Relaxed structures from a DFT study of these cases:
- an O vacancy near the interface of amorphous Al2O3 on amorphous In3GaZn2O8
- an O vacancy with added F near the interface of amorphous Al2O3 on amorphous In3GaZn2O8

They can include metastable forms and reference structures, such as a clean host or a free molecule. Learned potentials proposed many of the starting structures, and made any amorphous part.

A periodic cell (Al52FGa10In30O157Zn20, charge +1), relaxed in r2SCAN:
270
Lattice="11 0 0 0 11 0 0 0 26.1985" pbc="T T T"
O 7.629 9.549 0.175
O 0.336 10.076 0.207
In 8.358 3.468 0.324
In 2.563 3.722 0.645
Zn 3.586 0.301 0.749
F 5.623 7.613 0.834
Zn 7.063 0.265 0.908
O 9.261 5.145 1.017
In 3.38 7.436 1.133
In 9.427 9.1 1.097
O 5.904 2.992 1.19
Ga 5.74 4.875 1.189
O 1.273 7.736 1.167
O 3.913 5.254 1.357
In 0.098 6.005 1.423
Zn 0.049 2.386 1.634
O 9.172 2.196 1.71
O 3.249 9.66 1.751
O 3.244 2.007 1.894
Zn 1.318 9.755 1.974
O 1.05 3.953 2.268
O 5.871 0.014 2.431
O 9.427 7.476 2.409
O 0.838 0.765 2.598
O 8.826 10.517 2.565
O 6.528 5.659 2.678
Zn 8.467 5.708 2.701
In 5.235 1.963 2.883
O 3.91 7.242 3.146
Zn 4.105 5.214 3.448
Ga 2.308 1.546 3.477
Zn 8.828 2.715 3.527
Ga 10.284 0.07 3.553
O 0.568 6.493 3.603
O 0.213 9.422 3.629
In 4.302 9.459 3.555
O 7.129 1.931 3.936
O 9.422 4.487 4.013
O 4.733 3.547 4.141
Ga 10.185 7.71 4.12
O 3.656 0.458 4.215
O 6.144 8.889 4.237
In 7.266 10.665 4.188
In 0.636 4.419 4.314
Zn 2.293 7.13 4.321
O 10.015 1.513 4.605
In 6.435 6.872 4.608
O 2.643 5.29 4.831
O 1.762 2.575 4.895
O 8.544 7.122 5.018
O 2.944 8.756 5.186
Zn 1.154 9.48 5.38
In 6.305 2.897 5.611
O 8.881 10.159 5.56
O 6.853 5.004 5.675
O 10.855 8.07 5.891
O 6.348 0.476 5.994
Zn 4.317 0.517 6.054
In 8.969 4.969 6.078
In 3.103 3.927 6.248
O 5.091 6.885 6.242
O 0.125 4.841 6.302
In 9.159 1.048 6.487
Zn 1.167 1.592 6.536
O 4.504 2.405 6.585
O 8.113 2.954 6.741
In 8.9 8.403 6.866
O 1.151 10.66 6.855
Zn 0.393 6.558 7.084
In 3.886 8.263 7.114
Zn 5.847 5.477 7.324
O 10.6 2.041 7.499
O 4.285 10.303 7.593
O 9.37 6.407 7.658
O 2.119 2.821 7.752
O 1.795 7.763 7.852
O 7.149 8.71 7.953
In 6.432 10.743 8.005
O 4.155 4.716 8.084
Ga 0.933 9.47 8.218
O 8.365 0.535 8.384
In 4 2.532 8.7
O 10.176 9.128 8.767
O 5.947 1.703 8.902
In 7.773 2.769 8.852
O 6.82 4.824 8.906
In 0.37 3.019 9.12
O 4.372 8.029 9.223
Zn 8.634 5.59 9.262
O 9.43 3.843 9.715
Zn 2.283 7.501 9.81
O 1.812 9.641 9.837
In 6.561 8.149 9.899
In 3.954 10.098 9.869
O 3.263 1.062 9.99
In 4.811 5.2 10.062
In 9.256 0.075 10.194
O 6.083 10.195 10.167
Ga 10.157 8.045 10.333
O 10.861 1.323 10.361
O 1.832 3.748 10.392
O 8.501 7.198 10.403
O 0.528 6.894 10.597
Zn 1.503 0.431 10.662
O 4.627 3.241 10.713
Zn 5.947 1.622 10.916
O 7.945 1.669 10.873
O 3.202 6.316 11.056
O 6.013 6.493 11.151
O 9.855 9.508 11.509
Ga 2.994 2.764 11.569
In 1.421 5.317 11.848
In 9.209 2.957 11.87
O 3.732 9.535 12.001
Zn 7.868 6.395 12.146
O 2.098 1.304 12.311
In 4.488 7.479 12.302
O 10.831 4.009 12.424
O 7.944 4.54 12.606
O 5.304 1.229 12.681
O 6.246 8.572 12.677
O 2.901 4.098 12.843
Zn 5.513 10.346 12.799
O 10.001 1.389 13.278
Ga 9.916 8.967 13.295
O 8.7 7.568 13.494
Ga 0.82 1.445 13.585
In 2.453 9.475 13.638
O 0.619 8.385 13.723
O 0.901 5.67 14.019
O 3.393 7.541 14.005
Ga 5.885 2.057 14.191
O 5.671 3.902 14.247
Al 10.943 4.232 14.152
Al 7.516 4.222 14.29
Zn 3.839 4.498 14.367
O 7.697 2.417 14.451
In 7.131 8.513 14.581
O 1.306 10.96 14.563
O 0.914 2.884 14.724
O 6.342 10.459 14.669
O 9.396 9.923 14.817
Al 0.742 7.1 14.945
O 9.436 4.497 15.049
In 9.135 1.077 15.201
O 7.272 5.712 15.361
O 3.057 9.402 15.72
Al 3.63 7.65 15.849
O 5.237 1.583 15.917
O 4.038 5.782 15.899
O 10.2 7.262 15.86
O 5.609 7.696 15.944
Al 8.962 5.98 15.964
O 1.911 6.903 16.222
Al 6.134 0.075 16.283
O 2.994 3.538 16.268
Al 9.755 8.967 16.31
Al 1.806 10.541 16.255
Al 5.756 5.868 16.391
Al 1.211 2.653 16.479
O 8.069 8.471 16.628
O 10.375 2.069 16.685
Al 2.364 5.206 16.684
O 7.817 0.407 16.787
O 2.046 1.158 16.872
Al 4.531 2.888 16.933
O 0.277 9.737 16.931
O 0.635 4.323 17.039
O 5.723 4.198 17.221
Al 9.766 3.595 17.386
O 5.487 9.87 17.402
Al 6.522 8.292 17.489
O 8.88 5.184 17.551
O 8.025 2.909 17.826
O 3.842 7.772 17.865
O 6.6 6.425 17.975
Al 7.246 4.479 18.123
O 2.575 10.287 18.227
Al 7.908 1.251 18.333
Al 4.067 9.428 18.335
O 4.194 2.063 18.437
O 2.537 5.317 18.44
Al 2.538 1.164 18.692
Al 0.818 9.638 18.667
O 1.415 2.585 18.819
Al 2.689 6.978 18.939
Al 1.099 4.386 19.076
O 6.455 0.657 19.168
O 10.184 3.512 19.186
O 1.312 8.023 19.167
O 6.795 8.576 19.25
O 10.129 9.107 19.259
O 9.309 0.911 19.366
Al 10.871 1.871 19.544
O 0.036 5.77 19.476
O 0.751 0.208 19.581
Al 7.194 6.846 19.694
Al 5.054 1.611 19.949
O 7.47 4.777 19.889
Al 10.646 7.463 19.91
Al 9.415 5.06 19.952
O 8.906 6.835 20.037
O 4.507 9.414 20.142
Al 9.473 10.377 20.25
Al 6.361 10.052 20.265
O 3.332 0.942 20.393
O 3.41 6.81 20.54
O 1.859 4.322 20.897
O 5.919 6.451 20.902
O 5.85 2.917 20.978
O 7.955 10.236 21.052
O 0.422 1.917 21.287
Al 4.792 7.824 21.274
O 5.554 0.432 21.384
Al 6.118 4.709 21.353
Al 0.929 0.196 21.47
Al 3.78 10.559 21.457
O 9.79 4.658 21.643
O 0.12 7.465 21.631
O 2.088 9.841 21.572
Al 2.921 5.534 21.653
O 10.388 10.4 21.743
O 6.119 8.842 21.979
Al 1.37 3.111 22.08
Al 6.462 1.757 22.27
O 4.354 4.674 22.306
Al 1.681 8.161 22.394
Al 0.072 5.777 22.52
O 3.613 8.186 22.625
Al 7.542 9.578 22.625
O 8.123 2.303 22.697
O 1.842 6.316 22.808
O 7.13 4.877 22.912
O 2.759 2.426 23.011
Al 8.785 4.099 22.992
O 0.631 4.063 23.32
O 3.961 10.911 23.278
O 0.993 0.43 23.433
Al 10.415 9.97 23.429
Al 4.123 3.419 23.544
O 8.932 8.874 23.47
O 7.044 0.077 23.577
O 5.557 2.372 23.699
O 9.793 5.899 23.781
Al 2.632 0.86 23.871
O 0.729 8.81 23.872
Al 8.428 1.365 24.21
Al 4.104 7.89 24.26
Al 5.395 10.797 24.318
Al 6.517 5.727 24.371
Al 9.209 7.372 24.441
O 4.972 6.432 24.481
O 9.799 0.294 24.552
O 9.343 3.388 24.592
O 5.367 9.096 24.783
O 7.526 7.095 24.946
Al 0.074 3.853 24.95
Al 0.5 0.609 25.337
O 4.01 3.361 25.327
O 2.789 8.074 25.401
O 2.322 0.62 25.547
Al 5.647 2.467 25.611
Al 0.973 8.424 25.636
O 7.441 1.753 25.653
O 6.613 4.566 25.71
O 5.157 0.7 25.82
O 10.232 7.773 25.805
Al 6.576 8.325 25.782
O 0.425 2.329 25.864
O 1.031 4.949 25.966

A periodic cell (Al52FGa10In30O157Zn20, charge +1), relaxed in r2SCAN:
270
Lattice="11 0 0 0 11 0 0 0 26.1985" pbc="T T T"
O 7.623 9.525 0.186
O 0.377 10.142 0.198
In 8.389 3.456 0.279
In 2.542 3.726 0.603
Zn 3.561 0.333 0.755
F 5.656 7.532 0.8
Zn 7.049 0.239 0.933
O 9.31 5.141 0.978
In 3.396 7.437 1.136
In 9.433 9.137 1.128
O 5.894 2.972 1.184
Ga 5.742 4.857 1.186
O 1.297 7.785 1.19
O 3.916 5.246 1.351
In 0.124 6.043 1.436
Zn 0.038 2.45 1.6
O 9.164 2.214 1.71
O 3.259 9.682 1.743
O 3.241 2.034 1.895
Zn 1.325 9.791 1.975
O 1.056 3.984 2.269
O 9.416 7.485 2.417
O 5.86 0.017 2.453
O 0.828 0.81 2.581
O 8.81 10.553 2.562
O 6.546 5.639 2.668
Zn 8.48 5.701 2.652
In 5.226 1.971 2.891
O 3.925 7.248 3.144
Zn 4.082 5.206 3.431
Ga 10.284 0.117 3.527
Ga 2.297 1.578 3.47
Zn 8.811 2.737 3.523
O 0.568 6.52 3.609
O 0.195 9.458 3.62
In 4.305 9.48 3.552
O 7.121 1.94 3.942
O 9.418 4.506 4.001
Ga 10.171 7.724 4.127
O 3.639 0.477 4.212
O 4.721 3.555 4.151
O 6.145 8.891 4.23
In 7.258 10.673 4.205
In 0.629 4.436 4.311
Zn 2.3 7.146 4.319
O 10 1.534 4.606
In 6.429 6.869 4.59
O 2.637 5.304 4.829
O 1.752 2.593 4.897
O 8.534 7.134 5.031
O 2.942 8.774 5.177
Zn 1.147 9.498 5.366
In 6.298 2.903 5.618
O 8.861 10.168 5.576
O 6.844 5.01 5.673
O 10.848 8.091 5.889
O 6.326 0.483 5.996
Zn 4.297 0.526 6.054
In 8.959 4.99 6.069
In 3.103 3.937 6.241
O 5.091 6.9 6.237
O 0.111 4.854 6.297
In 9.155 1.059 6.487
Zn 1.167 1.601 6.535
O 4.495 2.412 6.589
O 8.111 2.964 6.741
O 1.16 10.668 6.849
In 8.887 8.413 6.871
Zn 0.385 6.572 7.077
In 3.883 8.274 7.111
Zn 5.842 5.492 7.321
O 10.601 2.027 7.51
O 4.272 10.314 7.596
O 2.112 2.838 7.747
O 9.367 6.421 7.659
O 1.792 7.772 7.847
O 7.141 8.722 7.968
In 6.42 10.753 8.006
O 4.153 4.727 8.082
Ga 0.931 9.479 8.21
O 8.353 0.545 8.382
In 3.99 2.544 8.702
O 10.173 9.142 8.769
O 5.937 1.713 8.9
In 7.767 2.776 8.851
O 6.816 4.832 8.903
In 0.367 3.025 9.12
O 4.361 8.041 9.226
Zn 8.63 5.598 9.259
O 9.426 3.849 9.708
Zn 2.286 7.504 9.804
O 1.803 9.653 9.834
In 6.556 8.163 9.913
In 3.942 10.11 9.871
O 3.248 1.077 9.998
In 4.816 5.201 10.06
In 9.253 0.075 10.183
O 6.069 10.209 10.175
Ga 10.159 8.049 10.33
O 10.845 1.339 10.375
O 1.836 3.746 10.387
O 8.501 7.205 10.404
O 0.532 6.899 10.594
Zn 1.486 0.436 10.666
O 4.627 3.245 10.716
Zn 5.945 1.627 10.916
O 7.941 1.669 10.869
O 3.202 6.315 11.054
O 6.012 6.497 11.151
O 9.856 9.513 11.508
Ga 2.993 2.753 11.567
In 1.425 5.315 11.84
In 9.215 2.95 11.858
O 3.722 9.535 12.003
Zn 7.871 6.386 12.139
O 2.09 1.298 12.319
In 4.483 7.481 12.298
O 10.837 4.004 12.41
O 7.935 4.528 12.588
O 5.297 1.232 12.681
O 6.241 8.578 12.669
O 2.893 4.087 12.844
Zn 5.508 10.349 12.796
O 9.996 1.393 13.288
Ga 9.912 8.966 13.293
O 8.694 7.566 13.489
Ga 0.815 1.441 13.593
In 2.446 9.471 13.641
O 0.614 8.38 13.725
O 0.903 5.662 14.015
O 3.394 7.535 14.006
Al 10.941 4.226 14.137
Ga 5.876 2.06 14.192
O 5.668 3.905 14.245
Al 7.52 4.219 14.278
Zn 3.838 4.506 14.357
O 7.688 2.415 14.46
In 7.123 8.504 14.576
O 1.296 10.953 14.57
O 0.901 2.881 14.734
O 6.336 10.45 14.669
O 9.395 9.921 14.817
Al 0.738 7.091 14.942
O 9.425 4.503 15.005
In 9.126 1.077 15.207
O 7.267 5.707 15.355
O 3.046 9.392 15.724
Al 3.626 7.641 15.85
O 5.228 1.576 15.916
O 4.035 5.769 15.902
O 10.194 7.251 15.856
O 5.607 7.685 15.946
Al 8.961 5.962 15.95
O 1.905 6.89 16.222
Al 6.127 0.068 16.28
O 2.981 3.527 16.281
Al 9.75 8.956 16.304
Al 1.794 10.528 16.26
Al 5.756 5.854 16.39
Al 1.198 2.645 16.489
O 8.065 8.47 16.627
O 10.363 2.064 16.702
Al 2.36 5.196 16.686
O 7.807 0.403 16.793
O 2.027 1.145 16.882
Al 4.523 2.878 16.936
O 0.266 9.722 16.943
O 0.621 4.311 17.068
O 5.721 4.184 17.227
Al 9.761 3.578 17.43
O 5.484 9.862 17.402
O 8.875 5.161 17.534
Al 6.521 8.284 17.487
O 8.021 2.891 17.857
O 3.841 7.765 17.861
O 6.604 6.411 17.978
Al 7.248 4.467 18.126
O 2.568 10.27 18.233
Al 7.902 1.229 18.346
Al 4.066 9.419 18.338
O 4.185 2.039 18.435
O 2.532 5.31 18.442
Al 2.525 1.145 18.698
Al 0.812 9.621 18.677
O 1.405 2.571 18.831
Al 2.692 6.97 18.935
Al 1.102 4.375 19.087
O 6.454 0.628 19.189
O 10.168 3.5 19.233
O 1.308 8.002 19.172
O 6.8 8.563 19.249
O 10.133 9.092 19.289
O 9.306 0.894 19.382
O 0.033 5.745 19.524
O 0.752 0.197 19.593
Al 10.868 1.856 19.561
Al 7.198 6.836 19.692
Al 5.043 1.577 19.941
O 7.477 4.756 19.898
Al 10.651 7.448 19.935
Al 9.413 5.05 20.011
O 8.906 6.823 20.057
O 4.509 9.394 20.146
Al 6.366 10.023 20.284
Al 9.475 10.364 20.273
O 3.332 0.913 20.396
O 3.428 6.797 20.527
O 1.878 4.301 20.885
O 5.925 6.429 20.895
O 5.85 2.885 20.962
O 7.959 10.215 21.076
O 0.421 1.91 21.302
Al 6.105 4.688 21.336
Al 4.8 7.803 21.268
O 5.541 0.395 21.401
Al 0.931 0.189 21.482
Al 3.773 10.527 21.473
Al 2.943 5.514 21.629
O 2.081 9.827 21.578
O 9.742 4.689 21.732
O 0.133 7.446 21.654
O 10.392 10.396 21.765
O 6.14 8.801 21.968
Al 1.399 3.095 22.079
Al 6.418 1.728 22.251
O 4.37 4.646 22.276
Al 1.699 8.151 22.406
Al 0.132 5.769 22.556
O 3.636 8.198 22.619
Al 7.565 9.507 22.633
O 8.107 2.168 22.689
O 1.904 6.317 22.793
Al 8.705 3.897 22.917
O 7.13 4.804 22.892
O 2.793 2.404 22.983
O 0.694 4.07 23.303
O 3.948 10.884 23.306
O 0.998 0.429 23.449
Al 4.138 3.411 23.536
O 8.975 8.84 23.479
Al 10.45 9.966 23.453
O 7.033 10.975 23.618
O 5.568 2.35 23.695
Al 2.636 0.871 23.883
O 0.759 8.804 23.888
O 10.121 5.948 23.998
Al 8.34 1.198 24.212
Al 4.117 7.841 24.25
Al 5.376 10.734 24.345
Al 6.558 5.686 24.356
O 5.011 6.392 24.423
O 9.304 3.498 24.544
Al 9.295 7.367 24.49
O 9.795 0.28 24.562
O 5.379 9.037 24.791
Al 10.998 4.101 24.903
O 7.584 7.054 24.915
Al 0.481 0.711 25.341
O 4.026 3.362 25.314
O 2.813 8.058 25.402
O 2.308 0.762 25.567
Al 5.644 2.444 25.615
O 7.44 1.723 25.65
O 6.629 4.548 25.713
Al 0.999 8.465 25.659
O 5.148 0.675 25.822
O 0.353 2.456 25.823
Al 6.614 8.274 25.768
O 10.247 7.854 25.87
O 1.083 5.036 25.976

A periodic cell (Al52FGa10In30O157Zn20, net moment 1 μB), relaxed in r2SCAN:
270
Lattice="11 0 0 0 11 0 0 0 26.1985" pbc="T T T"
O 7.695 9.644 0.196
O 0.327 10.072 0.184
In 8.309 3.49 0.274
Zn 3.578 0.283 0.728
In 2.55 3.691 0.664
F 5.629 7.674 0.823
O 5.897 3.01 1.15
O 9.3 5.064 1.052
In 3.371 7.441 1.125
O 1.259 7.731 1.148
In 9.462 9.051 1.096
Zn 7.539 0.438 1.165
Ga 5.719 4.893 1.169
O 3.888 5.257 1.349
In 0.115 5.973 1.43
O 9.02 2.075 1.637
Zn 10.955 2.286 1.649
O 3.243 9.658 1.745
O 3.239 1.981 1.888
Zn 1.306 9.776 1.971
O 0.991 3.856 2.258
O 5.987 0.043 2.385
O 9.44 7.427 2.396
O 0.809 0.72 2.637
O 8.867 10.49 2.572
O 6.516 5.665 2.663
Zn 8.452 5.679 2.691
In 5.253 1.942 2.842
O 3.908 7.237 3.136
Zn 4.128 5.204 3.441
Ga 2.304 1.513 3.472
Zn 8.831 2.701 3.49
O 0.582 6.444 3.59
O 0.226 9.36 3.632
In 4.29 9.432 3.557
Ga 10.261 10.982 3.697
O 7.143 1.934 3.941
O 9.414 4.465 4
O 4.752 3.526 4.107
Ga 10.205 7.663 4.113
O 3.683 0.438 4.198
O 6.14 8.885 4.236
In 7.243 10.66 4.193
In 0.636 4.364 4.306
Zn 2.303 7.096 4.328
O 10.031 1.548 4.588
In 6.437 6.867 4.604
O 2.65 5.254 4.807
O 1.784 2.543 4.902
O 8.555 7.124 5.013
O 2.954 8.724 5.192
Zn 1.174 9.442 5.39
O 8.971 10.191 5.467
In 6.303 2.914 5.591
O 6.859 5.008 5.671
O 10.872 8.036 5.891
Zn 4.34 0.509 6.044
O 6.383 0.466 6.008
In 8.975 4.963 6.071
O 5.1 6.882 6.247
In 3.103 3.916 6.251
O 0.13 4.818 6.291
In 9.144 1.083 6.468
Zn 1.185 1.565 6.542
O 4.516 2.397 6.579
O 8.109 2.969 6.747
In 8.928 8.401 6.849
O 1.171 10.634 6.855
Zn 0.406 6.529 7.095
In 3.892 8.256 7.125
Zn 5.856 5.477 7.327
O 10.614 2.009 7.504
O 4.295 10.303 7.599
O 9.386 6.399 7.656
O 2.126 2.808 7.76
O 1.8 7.745 7.871
O 7.181 8.718 7.936
In 6.439 10.742 8.02
O 4.163 4.704 8.086
Ga 0.944 9.456 8.227
O 8.373 0.542 8.371
In 4.011 2.526 8.699
O 10.183 9.127 8.776
O 5.95 1.698 8.915
In 7.775 2.772 8.855
O 6.827 4.825 8.915
In 0.375 3.013 9.113
O 4.387 8.021 9.236
Zn 8.646 5.589 9.257
O 9.44 3.842 9.723
Zn 2.289 7.488 9.821
O 1.821 9.641 9.848
In 6.575 8.135 9.88
In 3.961 10.102 9.871
O 3.261 1.071 10.007
In 4.821 5.204 10.06
In 9.257 0.066 10.184
O 6.094 10.181 10.177
Ga 10.166 8.039 10.341
O 10.85 1.334 10.384
O 1.823 3.741 10.405
O 8.512 7.188 10.413
O 0.538 6.892 10.627
Zn 1.494 0.429 10.664
O 4.632 3.245 10.721
Zn 5.956 1.646 10.927
O 7.95 1.671 10.878
O 3.209 6.306 11.071
O 6.026 6.488 11.167
O 9.868 9.503 11.52
Ga 2.996 2.748 11.561
In 9.234 2.953 11.861
In 1.425 5.306 11.863
O 3.741 9.537 12.004
Zn 7.872 6.384 12.151
O 2.098 1.293 12.32
In 4.498 7.482 12.299
O 10.827 4.023 12.465
O 7.973 4.535 12.644
O 5.307 1.232 12.688
O 6.252 8.576 12.692
Zn 5.527 10.349 12.782
O 2.895 4.073 12.852
O 10.006 1.395 13.295
Ga 9.921 8.954 13.298
O 8.706 7.553 13.513
Ga 0.827 1.446 13.594
In 2.453 9.474 13.629
O 0.623 8.377 13.737
O 3.396 7.543 14.003
O 0.921 5.655 14.065
Ga 5.889 2.045 14.202
Al 10.95 4.226 14.193
O 5.67 3.894 14.26
Al 7.507 4.21 14.31
Zn 3.837 4.491 14.364
O 7.696 2.413 14.484
In 7.14 8.528 14.581
O 1.301 10.95 14.562
O 0.918 2.87 14.749
O 6.353 10.476 14.672
O 9.393 9.916 14.821
Al 0.749 7.101 14.962
O 9.46 4.473 15.142
In 9.148 1.075 15.211
O 7.276 5.698 15.379
O 3.069 9.409 15.717
Al 3.636 7.656 15.841
O 5.238 1.585 15.931
O 4.037 5.784 15.892
O 10.209 7.263 15.878
O 5.614 7.697 15.938
Al 8.956 5.998 15.991
O 1.921 6.921 16.238
Al 1.812 10.54 16.247
Al 6.143 0.082 16.288
O 2.994 3.543 16.277
Al 9.758 8.968 16.315
Al 5.751 5.87 16.392
Al 1.218 2.654 16.509
O 8.074 8.456 16.632
O 10.38 2.067 16.709
Al 2.364 5.214 16.677
O 7.828 0.404 16.795
O 2.056 1.153 16.865
Al 4.528 2.892 16.938
O 0.281 9.743 16.925
O 0.636 4.343 17.026
O 5.713 4.205 17.233
Al 9.761 3.626 17.338
O 5.491 9.872 17.396
Al 6.519 8.292 17.486
O 8.875 5.214 17.586
O 8.021 2.928 17.804
O 3.851 7.775 17.864
O 6.588 6.434 17.977
Al 7.238 4.491 18.129
O 2.578 10.286 18.223
Al 7.906 1.273 18.326
Al 4.07 9.432 18.327
O 4.182 2.065 18.437
O 2.534 5.326 18.436
Al 2.527 1.163 18.69
Al 0.819 9.651 18.659
O 1.414 2.602 18.779
Al 2.681 6.989 18.926
Al 1.085 4.402 19.062
O 6.45 0.675 19.155
O 10.185 3.532 19.157
O 1.305 8.034 19.152
O 6.791 8.587 19.245
O 10.125 9.127 19.245
O 9.304 0.93 19.36
Al 10.865 1.892 19.515
O 0.031 5.791 19.459
O 0.76 0.235 19.55
Al 7.186 6.856 19.694
Al 5.044 1.623 19.946
O 7.46 4.793 19.89
Al 9.409 5.076 19.924
Al 10.639 7.48 19.898
O 8.899 6.854 20.029
O 4.502 9.428 20.132
Al 9.462 10.393 20.236
Al 6.353 10.066 20.257
O 3.315 0.955 20.393
O 3.393 6.829 20.534
O 1.837 4.335 20.888
O 5.904 6.467 20.892
O 5.84 2.936 20.959
O 7.947 10.25 21.039
O 0.423 1.938 21.258
Al 4.779 7.837 21.269
O 5.546 0.45 21.369
Al 6.098 4.728 21.358
Al 3.765 10.566 21.448
Al 0.934 0.22 21.45
O 2.074 9.846 21.54
O 9.786 4.667 21.616
Al 2.904 5.546 21.639
O 0.113 7.484 21.616
O 10.391 10.423 21.716
O 6.111 8.857 21.963
Al 1.352 3.129 22.08
Al 6.447 1.785 22.256
O 4.337 4.685 22.28
Al 1.676 8.175 22.38
Al 0.052 5.794 22.503
O 3.605 8.209 22.618
Al 7.53 9.593 22.612
O 8.11 2.326 22.684
O 1.825 6.327 22.795
O 7.115 4.914 22.91
O 2.744 2.456 23.015
Al 8.777 4.144 22.984
O 0.607 4.078 23.323
O 3.942 10.919 23.256
O 0.995 0.449 23.404
O 8.934 8.899 23.437
Al 10.416 9.989 23.4
Al 4.112 3.454 23.547
O 7.028 0.09 23.553
O 5.541 2.403 23.675
O 9.739 5.931 23.727
Al 2.631 0.884 23.872
O 0.728 8.829 23.853
Al 8.393 1.357 24.182
Al 4.113 7.911 24.254
Al 5.379 10.81 24.304
Al 6.514 5.792 24.37
O 4.94 6.428 24.426
Al 9.189 7.404 24.415
O 9.788 0.309 24.514
O 9.331 3.437 24.578
O 5.38 9.114 24.773
O 7.505 7.181 24.94
Al 0.062 3.839 24.96
Al 0.476 0.61 25.32
O 4.003 3.388 25.325
O 2.79 8.094 25.389
O 2.284 0.647 25.541
O 7.41 1.776 25.604
Al 5.61 2.422 25.6
Al 0.972 8.425 25.618
O 5.05 0.728 25.747
O 6.637 4.672 25.726
O 10.238 7.757 25.768
Al 6.611 8.441 25.823
O 0.35 2.309 25.88
O 1.036 4.927 25.966
